Relaxed structures from a DFT study of Bi on Si's site at the 30° Shockley partial in Si (Fd-3m)

They can include metastable forms and reference structures, such as a clean host or a free molecule. Learned potentials proposed many of the starting structures, and made any amorphous part.

The defect in the dipole's cell (BiSi575, charge -1), relaxed in r2SCAN:
576
Lattice="20.5541 -18.8822 0.9265 19.5229 18.8822 -0.7957 0 0 15.3992" pbc="T T T"
Si 11.991 6.627 -0.257
Si 12.004 8.998 -0.296
Si 27.564 9.826 -0.27
Si 16.497 5.888 -0.153
Si 25.374 6.68 -0.187
Si 25.357 9.027 -0.191
Si 14.236 9.802 -0.195
Si 14.265 12.169 -0.166
Si 16.547 3.532 -0.089
Si 23.218 3.536 -0.086
Si 23.165 5.888 -0.136
Si 18.721 6.67 -0.129
Si 18.705 9.026 -0.139
Si 20.927 9.81 -0.138
Si 20.94 12.166 -0.104
Si 16.507 12.95 -0.106
Si 23.158 12.954 -0.133
Si 23.198 15.309 -0.062
Si 16.599 15.307 -0.011
Si 18.828 16.109 0
Si 12.381 -0.414 0.142
Si 14.553 0.387 0.069
Si 21.114 0.391 0.051
Si 25.737 -2.744 0.249
Si 12.424 -2.78 0.267
Si 28.088 -6.665 0.406
Si 10.288 -6.035 0.435
Si 10.286 -3.727 0.437
Si 30.323 -5.843 0.521
Si 30.339 -3.45 0.461
Si 8.048 -6.725 0.554
Si 5.881 -2.773 0.674
Si 32.61 -2.708 0.845
Si 5.955 -0.392 0.852
Si 3.791 0.411 0.943
Si 39.558 -0.404 1.073
Si 37.369 0.403 1.127
Si 4.067 2.765 1.165
Si 6.336 3.529 1.246
Si 32.824 -0.365 1.282
Si 6.38 5.894 1.323
Si 33.109 3.618 1.434
Si 33.13 5.955 1.478
Si 8.629 6.646 1.521
Si 30.9 2.878 1.641
Si 28.696 6.719 1.599
Si 28.685 9.057 1.626
Si 10.878 9.834 1.587
Si 9.189 -0.625 1.719
Si 10.952 2.69 1.682
Si 13.139 5.867 1.69
Si 26.495 5.909 1.725
Si 15.358 9.028 1.742
Si 24.248 9.808 1.742
Si 24.339 2.75 1.836
Si 13.177 3.507 1.767
Si 26.534 3.559 1.773
Si 19.836 5.885 1.803
Si 15.366 6.666 1.759
Si 22.052 6.669 1.79
Si 22.034 9.022 1.782
Si 17.59 9.809 1.786
Si 17.609 12.168 1.82
Si 24.253 12.155 1.772
Si 19.839 12.955 1.832
Si 28.823 -0.372 1.918
Si 24.469 0.396 1.923
Si 17.674 2.744 1.857
Si 19.889 3.531 1.857
Si 19.903 15.312 1.914
Si 22.125 16.109 1.891
Si 15.597 -0.404 2.04
Si 22.265 -0.397 1.966
Si 11.25 0.365 2.041
Si 17.799 0.392 1.999
Si 17.967 -16.11 2.097
Si 20.193 -15.316 2.081
Si 20.171 -3.535 2.11
Si 15.723 -2.757 2.127
Si 22.384 -2.749 2.114
Si 20.242 -12.959 2.152
Si 15.821 -12.154 2.204
Si 22.472 -12.177 2.169
Si 15.822 -9.806 2.229
Si 22.488 -9.817 2.198
Si 18.038 -9.025 2.193
Si 24.721 -9.039 2.246
Si 18.016 -6.673 2.18
Si 24.708 -6.677 2.223
Si 13.571 -5.907 2.243
Si 20.232 -5.889 2.17
Si 13.527 -3.555 2.192
Si 26.897 -3.526 2.203
Si 11.385 -9.064 2.346
Si 26.939 -5.888 2.3
Si 9.174 -2.884 2.329
Si 29.122 -2.698 2.297
Si 30.884 0.618 2.251
Si 29.202 -9.854 2.404
Si 11.375 -6.726 2.37
Si 31.448 -6.665 2.476
Si 6.943 -5.955 2.499
Si 6.966 -3.617 2.547
Si 33.696 -5.903 2.668
Si 7.26 0.365 2.7
Si 33.749 -3.537 2.752
Si 36.021 -2.772 2.827
Si 2.721 -0.404 2.863
Si 0.531 0.402 2.917
Si 36.29 -0.415 3.042
Si 34.124 0.387 3.133
Si 7.481 2.706 3.154
Si 34.196 2.769 3.307
Si 32.023 6.721 3.421
Si 9.752 3.431 3.538
Si 29.783 3.72 3.532
Si 9.755 5.822 3.479
Si 29.783 6.028 3.536
Si 11.992 9.027 3.539
Si 11.99 6.645 3.583
Si 27.579 9.812 3.579
Si 14.32 2.725 3.728
Si 27.64 2.78 3.693
Si 16.492 5.882 3.698
Si 23.174 5.889 3.71
Si 18.717 6.666 3.722
Si 25.381 6.693 3.654
Si 18.706 9.023 3.71
Si 25.361 9.037 3.655
Si 14.229 9.815 3.653
Si 20.929 9.81 3.711
Si 14.25 12.185 3.682
Si 20.946 12.166 3.744
Si 16.493 12.956 3.745
Si 23.168 12.954 3.715
Si 27.685 0.412 3.812
Si 21.016 2.747 3.788
Si 16.541 3.525 3.764
Si 23.223 3.535 3.758
Si 16.549 15.316 3.828
Si 23.228 15.31 3.783
Si 18.791 16.109 3.846
Si 18.95 -0.396 3.913
Si 25.516 -0.396 3.894
Si 21.152 0.395 3.887
Si 21.278 -16.112 3.999
Si 16.881 -15.311 4.044
Si 23.521 -15.319 4.024
Si 19.045 -2.75 4.021
Si 12.23 -0.433 4.049
Si 14.443 0.379 3.951
Si 16.917 -12.955 4.111
Si 23.578 -12.96 4.098
Si 19.137 -12.171 4.085
Si 19.145 -9.814 4.114
Si 21.37 -9.033 4.119
Si 21.35 -6.676 4.103
Si 16.903 -5.893 4.106
Si 23.575 -5.896 4.131
Si 16.842 -3.541 4.051
Si 23.517 -3.54 4.057
Si 12.418 -2.777 4.125
Si 25.737 -2.745 4.089
Si 25.821 -12.187 4.165
Si 12.506 -9.83 4.243
Si 25.845 -9.82 4.185
Si 14.711 -9.028 4.163
Si 14.693 -6.68 4.156
Si 28.087 -9.04 4.301
Si 28.091 -6.662 4.252
Si 10.245 -5.914 4.292
Si 10.228 -3.553 4.302
Si 30.342 -3.452 4.273
Si 8.047 -6.725 4.406
Si 30.329 -5.842 4.362
Si 5.928 -2.792 4.516
Si 6.137 -0.43 4.639
Si 32.626 -2.733 4.67
Si 3.93 0.394 4.747
Si 30.926 0.615 4.706
Si 32.977 -0.4 5.027
Si 39.494 -0.405 4.96
Si 37.3 0.398 5.026
Si 4.088 2.758 5.004
Si 6.351 3.52 5.08
Si 6.389 5.888 5.163
Si 33.127 3.616 5.251
Si 33.137 5.953 5.321
Si 30.925 2.867 5.362
Si 8.634 6.645 5.365
Si 10.874 9.84 5.437
Si 10.924 2.676 5.545
Si 13.128 5.857 5.531
Si 28.691 6.725 5.498
Si 28.685 9.061 5.501
Si 13.162 3.493 5.615
Si 26.519 3.578 5.604
Si 26.486 5.923 5.573
Si 15.358 6.661 5.607
Si 22.056 6.668 5.636
Si 15.354 9.026 5.586
Si 22.034 9.02 5.631
Si 17.588 9.806 5.63
Si 24.248 9.804 5.594
Si 24.249 12.151 5.628
Si 28.967 -0.346 5.664
Si 17.68 2.745 5.704
Si 24.33 2.754 5.69
Si 19.894 3.531 5.705
Si 19.84 5.885 5.651
Si 17.609 12.165 5.661
Si 19.84 12.954 5.675
Si 19.907 15.311 5.742
Si 22.133 16.11 5.723
Si 15.632 -0.405 5.848
Si 22.234 -0.396 5.84
Si 17.826 0.393 5.821
Si 24.429 0.399 5.811
Si 20.182 -15.316 5.937
Si 17.953 -16.114 5.955
Si 20.236 -12.959 6.005
Si 15.824 -12.153 6.048
Si 22.467 -12.173 6.022
Si 22.487 -9.814 6.047
Si 18.037 -9.026 6.044
Si 18.013 -6.674 6.033
Si 20.228 -5.891 6.02
Si 13.535 -3.558 6.043
Si 20.159 -3.538 5.954
Si 26.905 -3.511 6.042
Si 15.731 -2.757 5.972
Si 22.365 -2.748 5.95
Si 11.094 0.346 5.99
Si 15.822 -9.805 6.078
Si 24.72 -9.033 6.097
Si 24.712 -6.67 6.071
Si 13.577 -5.909 6.086
Si 26.944 -5.876 6.142
Si 29.139 -2.68 6.1
Si 11.385 -9.064 6.171
Si 11.379 -6.729 6.172
Si 29.202 -9.855 6.251
Si 31.44 -6.656 6.33
Si 9.148 -2.873 6.309
Si 6.938 -5.959 6.354
Si 6.949 -3.622 6.428
Si 33.685 -5.896 6.529
Si 33.725 -3.527 6.619
Si 35.993 -2.763 6.687
Si 2.782 -0.403 6.657
Si 0.589 0.401 6.723
Si 7.095 0.393 6.654
Si 36.15 -0.398 6.936
Si 9.146 -0.621 6.964
Si 33.94 0.424 7.04
Si 7.452 2.722 7.024
Si 34.154 2.787 7.162
Si 9.747 5.825 7.331
Si 32.025 6.722 7.266
Si 9.736 3.438 7.394
Si 29.841 3.547 7.367
Si 29.827 5.908 7.378
Si 11.99 6.631 7.427
Si 11.999 9.005 7.375
Si 27.564 9.825 7.431
Si 27.632 2.813 7.516
Si 16.497 5.888 7.545
Si 25.374 6.681 7.511
Si 25.357 9.027 7.508
Si 14.231 9.809 7.5
Si 14.254 12.18 7.526
Si 27.805 0.482 7.568
Si 14.331 2.731 7.573
Si 21.011 2.745 7.641
Si 16.548 3.532 7.61
Si 23.218 3.537 7.612
Si 23.165 5.889 7.563
Si 18.721 6.67 7.57
Si 18.704 9.026 7.559
Si 20.927 9.81 7.561
Si 20.939 12.166 7.594
Si 16.501 12.953 7.587
Si 23.158 12.953 7.567
Si 23.198 15.308 7.636
Si 25.614 -0.388 7.706
Si 21.114 0.392 7.75
Si 16.585 15.312 7.652
Si 18.82 16.109 7.679
Si 21.291 -16.113 7.839
Si 12.382 -0.414 7.843
Si 18.912 -0.398 7.776
Si 14.554 0.386 7.769
Si 16.858 -15.315 7.897
Si 23.532 -15.322 7.863
Si 23.583 -12.963 7.94
Si 19.13 -12.173 7.937
Si 16.84 -3.54 7.906
Si 23.492 -3.535 7.887
Si 19.047 -2.751 7.876
Si 25.705 -2.744 7.904
Si 16.907 -12.958 7.962
Si 25.826 -12.194 8.008
Si 19.144 -9.816 7.964
Si 25.845 -9.825 8.031
Si 14.707 -9.032 8.014
Si 21.368 -9.033 7.969
Si 14.684 -6.683 8.009
Si 21.352 -6.676 7.952
Si 16.895 -5.893 7.958
Si 23.577 -5.894 7.978
Si 12.426 -2.781 7.968
Si 12.492 -9.815 8.091
Si 28.084 -9.043 8.148
Si 28.083 -6.663 8.098
Si 10.289 -6.035 8.135
Si 10.288 -3.727 8.139
Si 30.319 -3.436 8.085
Si 30.315 -5.833 8.218
Si 8.049 -6.726 8.255
Si 5.882 -2.773 8.373
Si 32.592 -2.711 8.549
Si 5.955 -0.393 8.551
Si 3.791 0.409 8.642
Si 39.555 -0.405 8.766
Si 37.364 0.402 8.818
Si 4.066 2.764 8.864
Si 6.335 3.527 8.945
Si 32.817 -0.369 8.981
Si 6.378 5.891 9.021
Si 33.105 3.617 9.124
Si 33.128 5.954 9.173
Si 8.627 6.643 9.218
Si 30.898 2.874 9.342
Si 28.696 6.717 9.301
Si 28.686 9.056 9.327
Si 10.885 9.806 9.27
Si 9.189 -0.625 9.419
Si 10.951 2.691 9.38
Si 13.137 5.873 9.381
Si 26.495 5.909 9.424
Si 15.356 9.03 9.436
Si 24.249 9.805 9.443
Si 24.338 2.752 9.535
Si 13.175 3.511 9.462
Si 26.533 3.56 9.467
Si 19.837 5.885 9.503
Si 15.365 6.667 9.456
Si 22.053 6.669 9.49
Si 22.033 9.022 9.482
Si 17.587 9.811 9.482
Si 17.607 12.171 9.514
Si 24.252 12.153 9.473
Si 19.837 12.956 9.529
Si 28.774 -0.274 9.568
Si 24.467 0.399 9.62
Si 17.676 2.744 9.557
Si 19.891 3.53 9.558
Si 19.894 15.313 9.603
Si 22.118 16.109 9.585
Si 28.92 -2.583 9.723
Si 15.598 -0.403 9.741
Si 22.264 -0.396 9.665
Si 11.25 0.366 9.74
Si 17.801 0.392 9.699
Si 17.965 -16.111 9.792
Si 20.191 -15.317 9.778
Si 20.174 -3.535 9.809
Si 15.727 -2.756 9.829
Si 22.387 -2.748 9.809
Si 20.24 -12.961 9.85
Si 15.82 -12.156 9.902
Si 22.47 -12.179 9.868
Si 15.822 -9.807 9.928
Si 22.484 -9.819 9.895
Si 18.038 -9.026 9.892
Si 24.716 -9.043 9.944
Si 18.017 -6.674 9.88
Si 24.701 -6.681 9.921
Si 13.572 -5.907 9.943
Si 20.233 -5.889 9.869
Si 13.53 -3.555 9.894
Si 26.798 -3.536 9.86
Si 30.879 0.609 9.949
Si 11.386 -9.064 10.046
Si 26.931 -5.895 9.992
Si 9.173 -2.884 10.029
Si 29.198 -9.859 10.098
Si 11.376 -6.726 10.071
Si 31.462 -6.706 10.147
Si 6.942 -5.956 10.198
Si 6.965 -3.617 10.248
Si 33.698 -5.904 10.376
Si 33.802 -3.535 10.426
Si 7.26 0.365 10.4
Si 36.056 -2.77 10.51
Si 2.719 -0.405 10.56
Si 0.527 0.399 10.613
Si 36.294 -0.411 10.737
Si 34.136 0.413 10.814
Si 7.48 2.705 10.854
Si 34.201 2.787 10.998
Si 32.024 6.719 11.12
Si 9.751 3.431 11.238
Si 29.785 3.715 11.235
Si 9.754 5.822 11.179
Si 29.785 6.025 11.237
Si 11.996 9.019 11.238
Si 11.992 6.641 11.282
Si 27.579 9.811 11.279
Si 14.317 2.731 11.427
Si 27.636 2.789 11.396
Si 16.491 5.884 11.397
Si 23.175 5.888 11.411
Si 18.716 6.668 11.421
Si 25.384 6.684 11.359
Si 18.703 9.025 11.408
Si 25.363 9.032 11.357
Si 14.232 9.809 11.353
Si 20.927 9.811 11.411
Si 14.259 12.179 11.382
Si 20.944 12.168 11.442
Si 16.5 12.955 11.445
Si 23.167 12.954 11.414
Si 27.675 0.426 11.517
Si 21.019 2.746 11.489
Si 16.541 3.526 11.462
Si 23.226 3.535 11.46
Si 16.562 15.314 11.527
Si 23.219 15.311 11.481
Si 18.799 16.108 11.545
Si 18.953 -0.395 11.615
Si 25.51 -0.391 11.593
Si 14.442 0.383 11.65
Si 21.156 0.393 11.589
Si 21.274 -16.116 11.696
Si 16.887 -15.305 11.741
Si 23.516 -15.326 11.722
Si 19.054 -2.749 11.725
Si 12.229 -0.431 11.749
Si 16.919 -12.951 11.809
Si 23.571 -12.97 11.797
Si 19.139 -12.168 11.785
Si 19.147 -9.813 11.814
Si 21.371 -9.031 11.819
Si 21.351 -6.675 11.803
Si 16.904 -5.893 11.806
Si 23.577 -5.896 11.832
Si 16.848 -3.541 11.753
Si 23.515 -3.539 11.759
Si 12.418 -2.776 11.824
Si 25.731 -2.739 11.793
Si 25.811 -12.205 11.865
Si 12.507 -9.832 11.942
Si 25.827 -9.843 11.883
Si 14.713 -9.029 11.863
Si 14.694 -6.68 11.856
Bi 30.389 -3.462 11.873
Si 28.065 -9.078 11.999
Si 28.048 -6.714 11.955
Si 10.245 -5.914 11.992
Si 10.227 -3.554 12.001
Si 8.046 -6.725 12.105
Si 30.326 -6.133 12.092
Si 5.922 -2.791 12.215
Si 6.135 -0.43 12.338
Si 32.918 -2.657 12.423
Si 3.927 0.392 12.446
Si 30.933 0.594 12.405
Si 39.495 -0.405 12.659
Si 33.028 -0.332 12.741
Si 37.303 0.4 12.724
Si 4.085 2.756 12.704
Si 6.349 3.516 12.78
Si 6.386 5.883 12.864
Si 33.129 3.613 12.952
Si 33.137 5.952 13.021
Si 30.928 2.854 13.063
Si 8.633 6.639 13.068
Si 10.923 2.678 13.246
Si 13.127 5.862 13.236
Si 28.692 6.723 13.198
Si 28.685 9.06 13.2
Si 10.887 9.797 13.157
Si 13.16 3.496 13.317
Si 26.527 3.562 13.322
Si 26.49 5.911 13.281
Si 15.358 6.66 13.307
Si 22.055 6.668 13.336
Si 15.355 9.023 13.287
Si 22.033 9.021 13.33
Si 17.588 9.806 13.332
Si 24.248 9.803 13.293
Si 24.248 12.15 13.327
Si 28.958 -0.329 13.377
Si 17.68 2.746 13.403
Si 24.334 2.751 13.394
Si 19.894 3.531 13.405
Si 19.839 5.885 13.35
Si 17.612 12.166 13.363
Si 19.842 12.954 13.377
Si 19.904 15.312 13.449
Si 22.13 16.11 13.426
Si 15.632 -0.403 13.546
Si 22.24 -0.398 13.544
Si 17.826 0.393 13.52
Si 24.435 0.398 13.518
Si 20.183 -15.317 13.636
Si 17.954 -16.112 13.654
Si 20.236 -12.959 13.704
Si 15.825 -12.154 13.749
Si 22.466 -12.174 13.722
Si 22.486 -9.814 13.748
Si 18.039 -9.025 13.744
Si 18.015 -6.673 13.734
Si 20.231 -5.89 13.721
Si 13.536 -3.558 13.742
Si 20.171 -3.536 13.662
Si 15.732 -2.756 13.67
Si 22.384 -2.75 13.665
Si 11.093 0.347 13.689
Si 15.823 -9.806 13.779
Si 24.72 -9.038 13.797
Si 24.711 -6.672 13.772
Si 13.577 -5.91 13.785
Si 26.878 -3.518 13.756
Si 11.386 -9.066 13.871
Si 11.379 -6.73 13.871
Si 26.945 -5.883 13.852
Si 29.2 -9.862 13.954
Si 9.146 -2.873 14.007
Si 29.062 -2.624 13.964
Si 31.466 -6.717 14.074
Si 6.936 -5.958 14.053
Si 6.946 -3.621 14.126
Si 33.703 -5.911 14.233
Si 33.812 -3.546 14.376
Si 36.05 -2.767 14.413
Si 2.781 -0.403 14.358
Si 0.588 0.401 14.424
Si 7.093 0.392 14.354
Si 36.165 -0.397 14.643
Si 9.145 -0.621 14.663
Si 7.451 2.721 14.725
Si 33.968 0.453 14.764
Si 34.166 2.808 14.871
Si 9.748 5.823 15.035
Si 32.026 6.719 14.967
Si 9.735 3.437 15.095
Si 29.843 3.545 15.067
Si 29.827 5.906 15.077
Si 27.643 2.788 15.241
Si 27.831 0.446 15.32
Si 14.33 2.732 15.274
Si 21.011 2.744 15.341
Si 25.626 -0.393 15.414
Si 21.291 -16.113 15.54
Si 18.912 -0.398 15.476
Si 16.869 -15.305 15.6
Si 23.531 -15.322 15.563
Si 23.583 -12.963 15.641
Si 19.134 -12.169 15.638
Si 16.84 -3.54 15.604
Si 23.516 -3.534 15.611
Si 19.046 -2.751 15.576
Si 16.912 -12.951 15.663
Si 25.827 -12.195 15.709
Si 19.147 -9.813 15.665
Si 25.847 -9.826 15.732
Si 14.706 -9.033 15.714
Si 21.371 -9.03 15.67
Si 14.683 -6.684 15.708
Si 21.355 -6.674 15.653
Si 16.894 -5.893 15.657
Si 23.58 -5.893 15.682
Si 12.492 -9.817 15.791
Si 28.086 -9.045 15.851
